Relaxed structures from a DFT study of gaseous InH2(OEt); name: ethoxodihydridoindium

They can include metastable forms and fragments. An ion may have rearranged or come apart. Learned potentials proposed many of the starting structures.

The neutral form of InH2(OEt) (2 C, 7 H, 1 In and 1 O atoms, singlet), relaxed in ωB97X-D3(BJ):
11
pbc="F F F"
In -1.736 0.341 -1.336
H -1.863 1.861 -0.562
H -2.783 -0.572 -2.315
C 0.663 -0.375 1.269
C 0.97 -0.003 -0.175
O 0.022 -0.543 -1.067
H 1.439 -0.007 1.947
H 0.594 -1.461 1.37
H -0.292 0.061 1.583
H 1.029 1.094 -0.261
H 1.956 -0.395 -0.453

The cation of InH2(OEt) (2 C, 7 H, 1 In and 1 O atoms, charge +1, doublet), relaxed in ωB97X-D3(BJ):
11
pbc="F F F"
In -1.987 0.21 -1.052
H -2.35 -1.413 -1.187
H -2.187 1.858 -0.873
C 0.495 -0.141 1.118
C 1.125 -0.031 -0.253
O 0.251 0.122 -1.295
H 1.261 -0.26 1.887
H -0.158 -1.018 1.175
H -0.067 0.766 1.361
H 1.852 0.803 -0.352
H 1.766 -0.895 -0.529

The anion of InH2(OEt) (2 C, 7 H, 1 In and 1 O atoms, charge -1, doublet), relaxed in ωB97X-D3(BJ):
11
pbc="F F F"
In -0.032 2.584 0.025
H 0.922 2.469 1.539
H 0.763 3.468 -1.302
C -0.044 -1.767 -0.302
C -0.379 -0.389 0.271
O -0.124 0.603 -0.658
H 1.015 -1.809 -0.576
H -0.253 -2.565 0.422
H -0.633 -1.948 -1.206
H 0.206 -0.25 1.202
H -1.442 -0.398 0.587
